Relaxed point defects in CaZnC2O6 (R-3)

Each is one defect in a periodic cell, named by the atoms that it adds and removes. Nearby atoms may have rearranged, and its site needn't be the most stable one. Unless it was free, the lattice is the bulk crystal's, which may come from another functional.

Zn in place of one O atom (C16Ca8O47Zn9, charge +4), loosely relaxed in r2SCAN:
80
Lattice="-4.8113 -8.3335 0 -9.6227 0 0 -4.8113 -2.7778 -10.6752" pbc="T T T"
O -8.994 -6.6 -9.455
O -16.213 -8.776 -9.364
C -9.63 -5.48 -9.385
O -8.98 -4.371 -9.413
O -10.91 -5.496 -9.283
C -16.922 -9.822 -9.166
O -13.248 -9.69 -9.236
O -11.313 -8.596 -9.224
O -13.977 -6.639 -9.219
O -6.174 -5.343 -9.157
C -11.983 -9.675 -9.108
O -8.628 -9.725 -9.115
C -14.526 -5.497 -9.077
O -11.567 -2.64 -9.082
O -13.775 -4.416 -8.925
O -6.522 -2.486 -8.904
Zn -9.696 -7.983 -8.259
Zn -14.467 -8.422 -8.059
Zn -7.513 -4.208 -8.086
Zn -4.767 -2.76 -8.014
Zn -11.79 -4.33 -7.937
O -8.181 -8.028 -6.98
C -7.368 -7.024 -6.961
O -15.727 -7.271 -6.881
O -7.808 -5.821 -6.879
O -10.847 -7.108 -6.793
C -12.135 -6.965 -6.783
O -12.663 -5.785 -6.756
O -14.929 -10.003 -6.729
O -12.888 -8.012 -6.737
O -10.232 -3.918 -6.73
O -8.248 -2.899 -6.736
C -9.549 -2.821 -6.742
O -12.948 -2.769 -6.456
O -5.317 -3.659 -6.133
C -4.138 -3.422 -5.731
Ca -7.103 -9.322 -5.312
Ca -5.084 -5.973 -5.299
Ca -9.574 -5.717 -5.288
Ca -7.236 -1.355 -5.186
O -3.767 -4.003 -4.582
C -11.953 -4.038 -4.184
O -8.64 -7.52 -4.091
O -11.417 -2.936 -4.053
O -4.404 -1.341 -4.085
C -9.562 -8.427 -3.995
O -11.544 -5.189 -4.025
O -10.801 -8.104 -3.937
O -5.903 -7.992 -3.922
O -13.442 -7.276 -3.901
O -6.814 -5.306 -3.939
O -8.651 -4.04 -3.908
C -14.268 -8.257 -3.809
C -7.363 -4.146 -3.834
O -6.659 -3.074 -3.709
O -9.027 -1.128 -3.74
Zn -9.636 -2.734 -2.679
Zn -11.979 -6.868 -2.62
Zn -7.218 -6.929 -2.609
Zn -5.038 -2.714 -2.566
O -10.302 -6.527 -1.621
O -13.162 -5.542 -1.551
C -9.559 -5.483 -1.559
O -3.301 -2.492 -1.6
C -2.571 -1.434 -1.563
O -7.887 -8.583 -1.49
O -5.5 -6.633 -1.475
O -8.284 -5.626 -1.479
C -4.827 -5.524 -1.516
O -5.46 -4.404 -1.488
O -10.088 -4.312 -1.494
O -10.909 -1.581 -1.523
O -12.456 -8.34 -1.269
O -6.032 -1.53 -1.296
C -7.282 -1.247 -1.28
O -8.184 -2.162 -1.16
Ca -9.687 -0.137 -0.273
Ca -9.783 -8.172 -0.077
Ca -11.942 -4.111 -0.141
Ca -7.31 -4.075 -0.082

Zn in place of one O atom (C16Ca8O47Zn9, charge -2), loosely relaxed in r2SCAN:
80
Lattice="-4.8113 -8.3335 0 -9.6227 0 0 -4.8113 -2.7778 -10.6752" pbc="T T T"
Ca -12.015 -7.281 -10.589
Ca -7.381 -7.162 -10.62
Ca -9.37 -2.745 -10.508
O -11.143 -9.262 -10.162
O -17.874 -9.597 -9.671
O -7.177 -2.953 -9.573
C -16.678 -9.72 -9.281
O -13.252 -9.343 -9.328
O -9.248 -6.678 -9.324
O -13.832 -6.614 -9.281
O -6.183 -5.593 -9.35
C -14.519 -5.534 -9.307
O -13.926 -4.381 -9.312
C -11.943 -9.886 -9.206
O -15.943 -8.657 -9.172
O -11.142 -5.512 -9.245
C -9.858 -5.551 -9.15
O -11.324 -2.547 -9.037
O -9.205 -4.487 -8.888
Zn -12.235 -4.102 -8.157
Zn -7.258 -4.272 -8.119
Zn -14.237 -8.282 -8.025
Zn -10.728 -9.666 -7.704
Zn -9.442 -7.865 -7.54
O -7.729 -5.934 -6.859
O -12.701 -5.562 -6.851
C -5.084 -2.96 -6.891
O -15.343 -6.961 -6.836
C -6.999 -7.003 -6.776
O -5.677 -4.101 -6.773
O -3.789 -2.938 -6.779
O -12.555 -7.767 -6.685
C -11.976 -6.621 -6.703
O -7.606 -8.122 -6.633
O -10.714 -6.483 -6.556
O -14.579 -9.756 -6.512
O -8.392 -3.185 -6.458
C -9.592 -2.703 -6.511
O -10.606 -3.483 -6.407
Ca -11.993 -1.663 -5.389
Ca -12.201 -9.632 -5.278
Ca -14.365 -5.566 -5.269
Ca -9.403 -5.265 -5.268
O -6.09 -8.261 -4.057
O -13.622 -7.434 -4.056
C -9.62 -8.34 -3.955
O -8.92 -7.259 -4.008
O -6.742 -5.259 -4.046
O -4.246 -1.166 -3.996
C -14.447 -8.423 -3.922
O -10.908 -8.267 -3.892
O -11.469 -5.355 -3.909
O -3.653 -4.017 -3.89
O -6.43 -3.037 -3.891
C -11.992 -4.183 -3.8
C -7.197 -4.07 -3.84
O -8.464 -3.924 -3.681
O -11.25 -3.14 -3.686
O -9.131 -1.264 -3.742
Zn -7.271 -6.985 -2.786
Zn -12.012 -7.05 -2.652
Zn -4.812 -2.71 -2.608
Zn -9.596 -2.799 -2.402
O -5.464 -6.671 -1.942
O -7.846 -8.621 -1.667
C -4.813 -5.593 -1.727
O -13.145 -5.664 -1.643
O -8.393 -5.705 -1.593
O -5.402 -4.457 -1.564
C -9.666 -5.624 -1.451
C -2.455 -1.42 -1.484
O -12.607 -8.619 -1.393
O -10.386 -6.693 -1.377
O -10.797 -1.494 -1.418
O -10.227 -4.466 -1.327
O -7.869 -2.516 -1.273
O -3.181 -2.481 -1.326
O -5.892 -1.466 -1.33
C -7.187 -1.423 -1.34
Ca -5.015 -8.181 -0.07

Zn in place of one O atom (C16Ca8O47Zn9, charge -4), loosely relaxed in r2SCAN:
80
Lattice="-4.8113 -8.3335 0 -9.6227 0 0 -4.8113 -2.7778 -10.6752" pbc="T T T"
O -11.422 -8.717 -9.736
O -18.033 -9.597 -9.571
O -9.157 -6.662 -9.591
C -12.117 -9.766 -9.461
O -6.082 -5.471 -9.402
O -6.7 -2.567 -9.369
O -13.39 -9.67 -9.304
O -13.869 -6.761 -9.347
C -14.418 -5.595 -9.319
C -9.695 -5.527 -9.279
O -13.678 -4.536 -9.286
O -8.992 -4.457 -9.274
C -16.802 -9.723 -9.208
O -11.454 -2.553 -9.082
O -16.1 -8.65 -9.048
O -10.962 -5.515 -9.028
Zn -9.816 -8.297 -8.506
Zn -7.214 -4.188 -8.07
Zn -14.347 -8.311 -7.901
Zn -12.122 -4.205 -7.833
O -7.823 -5.901 -7.086
O -5.532 -3.674 -7.049
O -8.36 -2.861 -6.999
O -15.429 -6.85 -6.904
C -7.093 -6.938 -6.807
O -12.926 -5.782 -6.813
C -9.629 -2.783 -6.811
O -14.97 -9.943 -6.668
O -12.724 -8.029 -6.717
O -10.351 -3.847 -6.701
O -13.153 -2.838 -6.707
C -4.842 -2.646 -6.663
C -12.222 -6.838 -6.511
O -7.632 -8.013 -6.415
Zn -9.804 -8.812 -6.278
O -11.075 -6.704 -6.027
Ca -5.084 -5.248 -5.279
Ca -9.267 -5.549 -5.206
Ca -7.261 -1.777 -5.164
Ca -12.013 -1.506 -5.15
C -7.187 -4.212 -4.473
C -9.711 -8.587 -4.221
O -7.038 -5.56 -4.073
O -8.446 -3.676 -4.081
O -6.098 -8.182 -3.956
O -13.741 -7.136 -4.011
O -6.137 -3.399 -3.987
C -14.439 -8.215 -3.918
O -13.132 -4.22 -3.91
O -9.127 -7.369 -3.837
C -11.864 -4.254 -3.801
O -11.202 -3.141 -3.827
O -9.034 -1.022 -3.814
O -11.023 -8.654 -3.658
O -11.205 -5.348 -3.683
O -4.109 -1.301 -3.686
Zn -11.891 -7.081 -2.924
Zn -7.45 -7.028 -2.779
Zn -9.544 -2.773 -2.714
Zn -4.786 -2.826 -2.685
O -5.509 -6.779 -1.571
O -13.101 -5.832 -1.596
C -4.768 -5.729 -1.569
O -5.3 -4.558 -1.494
O -10.79 -1.482 -1.515
O -8.342 -5.652 -1.384
C -2.448 -1.426 -1.398
O -7.827 -8.603 -1.306
C -9.603 -5.444 -1.297
O -10.057 -4.232 -1.325
O -3.136 -2.513 -1.324
O -8.168 -2.237 -1.277
O -12.235 -8.476 -1.163
C -7.191 -1.402 -1.208
O -10.443 -6.404 -1.136
O -5.996 -1.873 -1.064
Ca -7.14 -4.019 -0.166
Ca -9.782 -8.332 -0.072
Ca -12.017 -4.387 -0.085
Ca -9.594 -0.098 -0.103

Zn in place of one O atom (C16Ca8O47Zn9, charge +1, atomic moments summing to 0.7 μB), loosely relaxed in r2SCAN:
80
Lattice="-4.8113 -8.3335 0 -9.6227 0 0 -4.8113 -2.7778 -10.6752" pbc="T T T"
O -8.483 -9.686 -9.55
O -11.401 -8.663 -9.43
C -16.834 -9.777 -9.286
O -13.401 -9.665 -9.308
C -12.129 -9.704 -9.337
O -13.946 -6.737 -9.276
O -6.137 -5.435 -9.257
O -13.722 -4.507 -9.251
O -16.134 -8.705 -9.228
O -9.028 -6.645 -9.178
C -14.474 -5.561 -9.233
C -9.616 -5.488 -9.209
O -10.901 -5.44 -9.238
O -8.906 -4.422 -9.242
O -11.48 -2.601 -9.158
O -6.677 -2.528 -9.247
Zn -9.916 -9.954 -8.177
Zn -14.434 -8.329 -8.008
Zn -12.002 -4.216 -7.987
Zn -7.255 -4.207 -8.003
Zn -9.519 -7.741 -7.617
C -4.754 -3.07 -6.951
O -12.736 -5.81 -6.887
O -14.977 -9.924 -6.787
O -12.688 -8.044 -6.817
O -15.465 -6.958 -6.76
C -12.096 -6.908 -6.763
O -10.355 -3.817 -6.759
O -8.331 -2.868 -6.787
C -9.619 -2.758 -6.806
C -7.117 -6.907 -6.717
O -7.77 -5.793 -6.739
O -7.808 -8.004 -6.638
O -5.699 -3.875 -6.635
O -10.819 -6.843 -6.525
O -13.201 -3.221 -6.451
Ca -12.003 -1.491 -5.304
Ca -7.23 -1.418 -5.296
Ca -4.762 -5.499 -5.24
Ca -9.568 -5.423 -5.205
O -4.29 -1.173 -3.97
C -14.468 -8.344 -3.921
C -9.645 -8.336 -3.892
O -10.932 -8.243 -3.889
O -6.125 -8.215 -3.936
O -13.695 -7.316 -3.949
O -8.918 -7.273 -3.882
O -11.528 -5.382 -3.927
O -6.692 -5.323 -3.891
O -11.273 -3.172 -3.886
O -6.425 -3.101 -3.874
O -9.132 -1.195 -3.94
C -12.043 -4.203 -3.824
C -7.187 -4.138 -3.844
O -8.466 -3.974 -3.848
O -3.692 -4.071 -3.746
Zn -7.241 -6.95 -2.673
Zn -12.036 -6.943 -2.687
Zn -9.649 -2.783 -2.667
Zn -4.814 -2.788 -2.637
O -12.521 -8.525 -1.455
O -5.556 -6.655 -1.501
O -13.163 -5.693 -1.472
C -4.824 -5.591 -1.473
C -9.632 -5.55 -1.455
O -10.817 -1.548 -1.52
C -7.225 -1.385 -1.472
C -2.475 -1.412 -1.469
O -7.802 -8.565 -1.438
O -10.387 -6.594 -1.428
O -8.349 -5.665 -1.446
O -10.171 -4.376 -1.431
O -5.372 -4.426 -1.394
O -3.219 -2.456 -1.381
O -8.027 -2.39 -1.431
O -5.952 -1.562 -1.433
Ca -9.657 -0.135 -0.208
Ca -4.889 -0.014 -0.057
Ca -12.053 -4.222 -0.018
Ca -7.263 -4.099 -0.048

Zn in place of one O atom (C16Ca8O47Zn9, charge +3, atomic moments summing to 0.6 μB), loosely relaxed in r2SCAN:
80
Lattice="-4.8113 -8.3335 0 -9.6227 0 0 -4.8113 -2.7778 -10.6752" pbc="T T T"
O -16.164 -8.747 -9.363
O -8.996 -4.477 -9.433
C -12.069 -9.677 -9.256
O -8.561 -9.734 -9.273
O -13.349 -9.642 -9.285
O -11.381 -8.604 -9.328
O -9.095 -6.703 -9.336
C -9.689 -5.561 -9.325
C -16.877 -9.811 -9.229
O -13.929 -6.513 -9.182
O -10.97 -5.507 -9.234
O -6.188 -5.318 -9.189
O -6.637 -2.503 -9.178
O -11.492 -2.62 -9.109
C -14.531 -5.398 -9.04
O -13.869 -4.278 -8.816
Zn -7.507 -4.199 -8.151
Zn -14.473 -8.406 -8.08
Zn -9.81 -8.153 -8.115
Zn -11.878 -4.265 -7.948
Zn -4.943 -2.426 -7.855
C -7.348 -7.002 -6.96
O -8.164 -7.997 -6.942
O -15.703 -7.253 -6.912
O -7.767 -5.791 -6.871
O -10.877 -7.052 -6.754
C -12.163 -6.924 -6.757
O -10.218 -3.921 -6.773
O -8.23 -2.9 -6.8
C -9.538 -2.826 -6.776
O -14.91 -10.007 -6.723
O -12.909 -7.98 -6.733
O -12.695 -5.75 -6.719
O -12.89 -2.855 -6.417
O -5.27 -3.743 -6.048
C -4.089 -3.493 -5.702
Ca -11.97 -9.697 -5.284
Ca -7.093 -9.355 -5.327
Ca -5.076 -6.003 -5.292
Ca -9.548 -5.704 -5.32
O -3.707 -4.046 -4.513
O -8.638 -7.506 -4.077
C -11.919 -4.067 -4.149
O -4.36 -1.34 -4.057
C -9.543 -8.431 -3.981
O -11.472 -5.21 -3.987
O -11.375 -2.961 -4.035
O -10.788 -8.133 -3.928
O -5.879 -8.026 -3.944
O -13.428 -7.287 -3.893
O -6.79 -5.307 -3.913
O -8.633 -4.052 -3.9
C -14.239 -8.285 -3.83
C -7.344 -4.147 -3.825
O -8.986 -1.152 -3.789
O -6.647 -3.071 -3.715
Zn -9.629 -2.745 -2.676
Zn -11.963 -6.87 -2.62
Zn -7.206 -6.932 -2.608
Zn -5.016 -2.722 -2.572
O -10.302 -6.547 -1.585
O -13.157 -5.538 -1.558
O -3.269 -2.491 -1.597
O -10.884 -1.546 -1.552
C -2.546 -1.425 -1.581
O -7.887 -8.585 -1.522
O -5.491 -6.634 -1.489
O -8.294 -5.617 -1.481
C -9.573 -5.49 -1.53
C -4.822 -5.526 -1.518
O -5.45 -4.4 -1.475
O -10.116 -4.325 -1.45
O -12.477 -8.36 -1.304
O -6.043 -1.542 -1.319
C -7.295 -1.26 -1.304
O -8.188 -2.182 -1.171
Ca -9.68 -0.126 -0.2
Ca -9.76 -8.239 -0.08
Ca -12.008 -4.113 -0.074
Ca -7.324 -4.065 -0.064

Zn in place of one O atom (C16Ca8O47Zn9, charge -1, atomic moments summing to 0.7 μB), loosely relaxed in r2SCAN:
80
Lattice="-4.8113 -8.3335 0 -9.6227 0 0 -4.8113 -2.7778 -10.6752" pbc="T T T"
Ca -12.016 -7.238 -10.611
Ca -7.373 -7.111 -10.607
Ca -9.444 -2.819 -10.6
O -11.068 -9.226 -9.826
O -17.924 -9.639 -9.592
O -7.202 -2.94 -9.576
O -13.301 -9.391 -9.358
O -13.821 -4.465 -9.372
C -12.089 -9.95 -9.256
C -16.699 -9.733 -9.285
O -13.854 -6.692 -9.289
C -14.481 -5.57 -9.319
O -6.151 -5.561 -9.326
O -15.996 -8.65 -9.174
O -9.21 -6.772 -9.155
O -11.091 -5.569 -9.208
C -9.804 -5.629 -9.112
O -11.308 -2.557 -9.129
O -9.132 -4.55 -8.985
Zn -7.282 -4.302 -8.081
Zn -12.105 -4.109 -8.134
Zn -10.373 -9.716 -7.989
Zn -14.324 -8.26 -8.02
Zn -9.513 -7.829 -7.288
C -4.919 -3.044 -7.258
O -12.741 -5.609 -6.902
O -12.611 -7.821 -6.763
O -15.395 -6.899 -6.782
O -5.736 -3.941 -6.794
O -13.336 -3.039 -6.756
C -7.044 -6.937 -6.698
C -12.047 -6.673 -6.727
O -7.772 -5.864 -6.746
O -14.732 -9.757 -6.633
O -7.662 -8.057 -6.568
O -8.402 -3.068 -6.58
C -9.632 -2.682 -6.63
O -10.786 -6.538 -6.484
O -10.585 -3.548 -6.528
Ca -12.101 -9.65 -5.36
Ca -12.003 -1.645 -5.387
Ca -4.747 -5.429 -5.273
Ca -9.51 -5.233 -5.214
C -14.447 -8.371 -3.952
O -6.103 -8.246 -4.041
O -13.67 -7.334 -4.025
O -8.945 -7.224 -3.987
O -6.69 -5.26 -3.962
O -4.24 -1.134 -3.985
O -10.922 -8.265 -3.892
C -9.632 -8.315 -3.94
O -11.506 -5.362 -3.885
O -6.399 -3.039 -3.908
O -9.108 -1.216 -3.859
C -11.999 -4.18 -3.775
C -7.168 -4.069 -3.83
O -3.656 -3.997 -3.796
O -8.439 -3.922 -3.709
O -11.223 -3.152 -3.749
Zn -7.255 -6.969 -2.808
Zn -12.042 -7.054 -2.659
Zn -4.799 -2.699 -2.609
Zn -9.587 -2.773 -2.467
O -5.524 -6.648 -1.767
O -7.805 -8.582 -1.638
O -13.146 -5.704 -1.568
C -4.809 -5.593 -1.617
O -8.387 -5.713 -1.533
O -5.35 -4.431 -1.452
O -10.77 -1.487 -1.454
C -2.43 -1.394 -1.489
O -12.62 -8.641 -1.402
O -10.391 -6.696 -1.391
C -9.672 -5.625 -1.443
O -10.234 -4.464 -1.36
O -5.91 -1.49 -1.353
C -7.205 -1.445 -1.366
O -7.88 -2.542 -1.312
O -3.169 -2.442 -1.317
Ca -4.979 -8.238 -0.055

Zn in place of one O atom (C16Ca8O47Zn9, charge -3, atomic moments summing to 0.6 μB), loosely relaxed in r2SCAN:
80
Lattice="-4.8113 -8.3335 0 -9.6227 0 0 -4.8113 -2.7778 -10.6752" pbc="T T T"
Ca -9.834 -10.947 -10.665
Ca -11.988 -7.236 -10.569
Ca -7.364 -7.176 -10.624
Ca -9.375 -2.736 -10.504
O -11.207 -9.252 -10.202
O -17.805 -9.514 -9.833
O -7.201 -2.95 -9.599
O -9.299 -6.616 -9.47
O -6.162 -5.601 -9.394
C -16.658 -9.677 -9.322
O -13.293 -9.356 -9.31
O -13.825 -6.648 -9.263
C -14.495 -5.557 -9.322
O -13.885 -4.419 -9.345
C -11.975 -9.871 -9.211
O -11.166 -5.451 -9.197
C -9.877 -5.501 -9.178
O -15.945 -8.618 -9.103
O -11.349 -2.519 -9.078
O -9.199 -4.464 -8.873
Zn -7.222 -4.262 -8.141
Zn -12.258 -4.061 -8.051
Zn -14.228 -8.292 -7.968
Zn -10.658 -9.711 -7.783
Zn -9.407 -7.873 -7.634
C -5.074 -2.935 -6.999
O -7.764 -5.972 -6.898
O -15.357 -6.956 -6.785
O -12.684 -5.657 -6.832
O -5.756 -4.092 -6.832
O -12.581 -7.864 -6.66
C -7.012 -7.02 -6.74
O -13.379 -3.062 -6.661
O -7.611 -8.135 -6.554
C -11.988 -6.721 -6.642
O -14.679 -9.815 -6.526
C -9.649 -2.75 -6.512
O -10.733 -6.624 -6.423
O -10.642 -3.568 -6.433
O -8.447 -3.208 -6.43
Ca -12.048 -1.698 -5.39
Ca -4.75 -5.398 -5.329
Ca -9.387 -5.297 -5.287
Ca -7.304 -1.408 -5.327
O -13.671 -7.333 -4.06
O -6.769 -5.304 -4.052
O -6.088 -8.277 -4.041
O -8.951 -7.264 -3.966
O -4.268 -1.171 -3.965
C -14.434 -8.371 -3.941
O -10.935 -8.289 -3.859
C -9.646 -8.346 -3.92
O -11.414 -5.327 -3.873
O -6.396 -3.098 -3.885
C -11.944 -4.161 -3.771
C -7.197 -4.104 -3.841
O -3.603 -4 -3.836
O -9.061 -1.194 -3.777
O -8.459 -3.923 -3.689
O -11.207 -3.108 -3.687
Zn -7.252 -6.991 -2.781
Zn -12.033 -7.036 -2.673
Zn -4.79 -2.716 -2.585
Zn -9.576 -2.736 -2.435
O -5.456 -6.679 -1.907
O -7.853 -8.614 -1.673
O -13.146 -5.636 -1.679
C -4.814 -5.592 -1.737
O -8.388 -5.688 -1.588
O -5.418 -4.459 -1.594
C -2.438 -1.399 -1.482
O -12.597 -8.609 -1.384
O -10.396 -6.649 -1.355
C -9.659 -5.59 -1.444
O -10.779 -1.45 -1.421
O -10.208 -4.424 -1.33
O -7.859 -2.507 -1.296
O -3.147 -2.472 -1.321
O -5.883 -1.461 -1.316
C -7.179 -1.41 -1.34

C in place of one O atom (C17Ca8O47Zn8, charge +2), loosely relaxed in r2SCAN:
80
Lattice="-4.8113 -8.3335 0 -9.6227 0 0 -4.8113 -2.7778 -10.6752" pbc="T T T"
O -13.03 -9.802 -9.379
O -8.693 -10.081 -9.315
O -10.796 -5.445 -9.254
O -13.62 -4.672 -9.271
C -11.85 -9.443 -9.211
O -11.369 -8.291 -9.236
O -14.058 -6.868 -9.237
C -14.471 -5.637 -9.199
C -9.512 -5.522 -9.187
O -6.114 -5.381 -9.208
O -8.803 -4.442 -9.234
O -11.468 -2.668 -9.224
C -16.937 -9.931 -9.15
O -16.467 -8.777 -9.074
O -8.93 -6.672 -9.107
O -10.927 -10.477 -8.938
C -9.726 -10.084 -8.242
Zn -11.892 -4.319 -7.958
Zn -14.501 -8.31 -7.882
Zn -9.672 -8.063 -7.855
Zn -7.243 -4.206 -7.932
C -4.629 -2.821 -7.251
O -15 -9.972 -6.877
O -12.771 -8.063 -6.77
O -12.7 -5.818 -6.793
O -10.269 -3.869 -6.763
O -5.572 -3.543 -6.787
O -13.051 -2.908 -6.833
C -9.582 -2.783 -6.842
O -8.291 -2.825 -6.827
O -15.578 -7.049 -6.712
C -12.11 -6.96 -6.748
C -7.234 -6.896 -6.676
O -8.019 -7.914 -6.609
O -10.82 -7.001 -6.643
O -7.723 -5.702 -6.64
Ca -16.807 -9.707 -5.288
Ca -4.902 -5.447 -5.285
Ca -9.615 -5.581 -5.206
Ca -7.223 -1.414 -5.229
O -11.319 -3.12 -3.956
O -4.373 -1.198 -4.04
O -9.123 -1.128 -3.961
C -14.47 -8.278 -3.915
C -9.678 -8.345 -3.879
O -10.962 -8.194 -3.886
O -6.132 -8.178 -3.895
O -13.732 -7.228 -3.945
O -6.745 -5.366 -3.861
O -11.502 -5.333 -3.87
C -12.058 -4.17 -3.879
C -7.248 -4.187 -3.855
O -3.716 -4.062 -3.881
O -8.525 -4.018 -3.913
O -6.477 -3.152 -3.887
O -8.919 -7.312 -3.791
Zn -9.667 -2.789 -2.778
Zn -12.053 -6.866 -2.671
Zn -4.857 -2.849 -2.666
Zn -7.236 -6.969 -2.602
O -10.859 -1.657 -1.561
O -8.085 -2.261 -1.467
O -5.963 -1.553 -1.462
C -2.51 -1.492 -1.499
C -7.219 -1.303 -1.5
O -7.8 -8.633 -1.433
O -12.462 -8.425 -1.44
O -5.579 -6.693 -1.361
O -13.204 -5.692 -1.361
O -8.323 -5.66 -1.406
C -4.87 -5.609 -1.386
C -9.6 -5.506 -1.401
O -5.442 -4.454 -1.39
O -10.096 -4.31 -1.406
O -3.276 -2.52 -1.414
O -10.396 -6.515 -1.305
Ca -9.624 -0.312 -0.304
Ca -9.639 -8.353 -0.079
Ca -7.329 -3.956 -0.094
Ca -11.99 -4.221 -0.028

C in place of one O atom (C17Ca8O47Zn8, charge +4), loosely relaxed in r2SCAN:
80
Lattice="-4.8113 -8.3335 0 -9.6227 0 0 -4.8113 -2.7778 -10.6752" pbc="T T T"
O -13.208 -9.736 -9.409
O -8.966 -6.541 -9.39
C -9.595 -5.408 -9.312
O -8.919 -4.313 -9.313
O -11.522 -2.566 -9.336
C -16.327 -9.737 -9.206
C -12.045 -9.441 -9.217
O -16.256 -8.573 -9.166
O -11.375 -8.413 -9.22
O -10.883 -5.408 -9.245
C -14.469 -5.567 -9.062
O -6.117 -5.414 -9.142
O -13.695 -4.508 -9.065
O -13.923 -6.741 -9.041
O -9.182 -9.759 -8.841
O -6.414 -2.373 -8.775
C -5.168 -2.223 -8.332
Zn -9.565 -7.826 -8.084
Zn -7.408 -4.259 -7.912
Zn -11.953 -4.442 -7.842
Zn -14.368 -8.139 -7.615
C -4.774 -3.095 -7.141
O -15.081 -9.917 -7.005
O -7.952 -8.039 -6.914
C -9.66 -2.731 -6.875
C -7.287 -6.935 -6.79
O -7.921 -5.815 -6.786
O -10.37 -3.807 -6.786
O -13.197 -3.033 -6.767
O -8.381 -2.795 -6.789
O -12.645 -8.153 -6.676
O -10.693 -7.092 -6.681
C -11.984 -7.047 -6.671
O -15.633 -6.964 -6.647
O -12.585 -5.913 -6.615
O -5.701 -3.785 -6.639
Ca -7.28 -9.697 -5.312
Ca -9.645 -5.543 -5.189
Ca -4.847 -5.53 -5.153
Ca -7.127 -1.505 -5.116
O -4.589 -1.256 -4.328
C -9.721 -8.361 -4.039
O -8.837 -7.43 -4.01
O -6.052 -8.244 -3.94
O -10.973 -8.092 -3.873
O -6.791 -5.434 -3.92
O -3.664 -4.05 -3.877
O -11.297 -3.037 -3.93
C -14.395 -8.314 -3.848
O -13.69 -7.237 -3.797
C -7.273 -4.247 -3.817
C -12.003 -4.108 -3.83
O -8.543 -4.057 -3.848
O -6.485 -3.233 -3.78
O -8.997 -1.135 -3.845
O -11.418 -5.25 -3.734
Zn -9.632 -2.75 -2.76
Zn -7.177 -6.99 -2.696
Zn -4.828 -2.938 -2.684
Zn -12.02 -6.822 -2.641
O -7.776 -8.618 -1.652
C -2.449 -1.456 -1.578
O -3.214 -2.489 -1.545
O -5.883 -1.714 -1.452
O -10.802 -1.611 -1.454
O -8.276 -5.758 -1.414
C -9.521 -5.452 -1.352
O -5.408 -4.512 -1.4
C -7.098 -1.313 -1.418
O -12.157 -8.383 -1.304
O -5.581 -6.742 -1.338
C -4.856 -5.669 -1.333
O -9.869 -4.205 -1.285
O -8.087 -2.135 -1.333
O -10.423 -6.365 -1.235
O -13.192 -5.777 -1.217
Ca -9.581 -8.336 -0.364
Ca -9.405 -0.243 -0.351
Ca -11.923 -4.079 -0.199
Ca -7.335 -3.984 -0.157

C in place of one O atom (C17Ca8O47Zn8, charge -2), loosely relaxed in r2SCAN:
80
Lattice="-4.8113 -8.3335 0 -9.6227 0 0 -4.8113 -2.7778 -10.6752" pbc="T T T"
Ca -12.059 -6.989 -10.671
Ca -9.745 -10.971 -10.59
Ca -7.307 -7.03 -10.591
Ca -9.468 -2.833 -10.617
O -17.887 -9.497 -9.661
O -11.251 -8.944 -9.723
O -6.994 -2.769 -9.514
C -12.101 -9.831 -9.392
C -16.669 -9.687 -9.358
O -13.727 -4.473 -9.373
O -13.87 -6.695 -9.253
C -14.45 -5.541 -9.294
O -6.112 -5.465 -9.319
O -11.349 -2.541 -9.27
O -13.338 -9.55 -9.155
O -15.923 -8.635 -9.202
O -10.976 -5.541 -9.167
O -8.934 -4.628 -9.194
O -9.158 -6.84 -9.092
C -9.691 -5.654 -9.123
Zn -12.096 -4.127 -8.054
Zn -14.394 -8.291 -7.909
Zn -7.129 -4.088 -7.938
Zn -9.585 -8.342 -7.798
C -10.31 -9.965 -7.141
C -4.859 -2.787 -6.946
O -12.745 -7.955 -6.751
O -15.477 -6.933 -6.782
O -12.625 -5.737 -6.804
O -5.541 -3.975 -6.784
O -13.128 -3.012 -6.828
O -15.018 -9.93 -6.701
C -12.039 -6.875 -6.74
C -7.138 -6.856 -6.717
O -7.731 -5.708 -6.735
O -10.436 -3.821 -6.741
O -8.405 -2.919 -6.692
C -9.682 -2.774 -6.734
O -7.85 -7.911 -6.597
O -10.762 -6.934 -6.615
Ca -11.927 -9.74 -5.441
Ca -2.592 -1.51 -5.422
Ca -9.583 -5.468 -5.317
Ca -4.756 -5.454 -5.331
O -6.112 -8.272 -3.993
O -13.722 -7.287 -3.957
C -14.446 -8.36 -3.939
O -8.947 -7.231 -3.861
O -11.512 -5.316 -3.909
O -6.666 -5.323 -3.897
C -12.018 -4.132 -3.851
O -3.677 -3.972 -3.853
O -11.254 -3.095 -3.87
O -6.461 -3.1 -3.856
O -9.057 -1.177 -3.91
C -9.666 -8.3 -3.823
O -10.949 -8.223 -3.837
C -7.203 -4.149 -3.84
O -8.488 -4.045 -3.827
O -4.291 -1.127 -3.826
Zn -7.208 -6.973 -2.756
Zn -12.08 -6.985 -2.666
Zn -9.604 -2.742 -2.644
Zn -4.83 -2.725 -2.608
O -5.508 -6.607 -1.62
O -13.14 -5.604 -1.574
C -4.803 -5.539 -1.559
O -7.755 -8.559 -1.543
C -2.38 -1.385 -1.474
O -12.638 -8.577 -1.401
O -10.405 -6.645 -1.371
O -8.374 -5.712 -1.426
C -9.661 -5.59 -1.419
O -10.2 -4.416 -1.397
O -5.363 -4.378 -1.421
O -7.941 -2.473 -1.427
O -3.124 -2.438 -1.374
O -10.722 -1.472 -1.443
C -7.244 -1.387 -1.409
O -5.951 -1.468 -1.347
